Relaxed structures from a DFT study of gaseous OsOCl4; name: tetrachlorooxoosmium

They can include metastable forms and fragments. An ion may have rearranged or come apart. Learned potentials proposed many of the starting structures.

The neutral form of OsOCl4 (4 Cl, 1 O and 1 Os atoms, singlet), relaxed in ωB97X-D3(BJ):
6
pbc="F F F"
Os -0.107 -0.052 -0.166
O -0.959 -0.471 -1.488
Cl -0.617 -1.487 1.492
Cl 1.857 -1.151 -0.204
Cl 1.148 1.748 -0.67
Cl -1.322 1.413 1.035

The cation of OsOCl4 (4 Cl, 1 O and 1 Os atoms, charge +1, doublet), relaxed in ωB97X-D3(BJ):
6
pbc="F F F"
Os -0.079 -0.039 -0.125
O -0.92 -0.457 -1.459
Cl -0.628 -1.493 1.447
Cl 1.841 -1.132 -0.207
Cl 1.121 1.738 -0.664
Cl -1.336 1.383 1.009

The anion of OsOCl4 (4 Cl, 1 O and 1 Os atoms, charge -1, doublet), relaxed in ωB97X-D3(BJ):
6
pbc="F F F"
Os -0.052 -0.029 -0.076
O -0.964 -0.532 -1.393
Cl -0.32 -1.273 1.787
Cl 1.81 -1.372 -0.615
Cl 1.243 1.78 -0.449
Cl -1.717 1.425 0.746
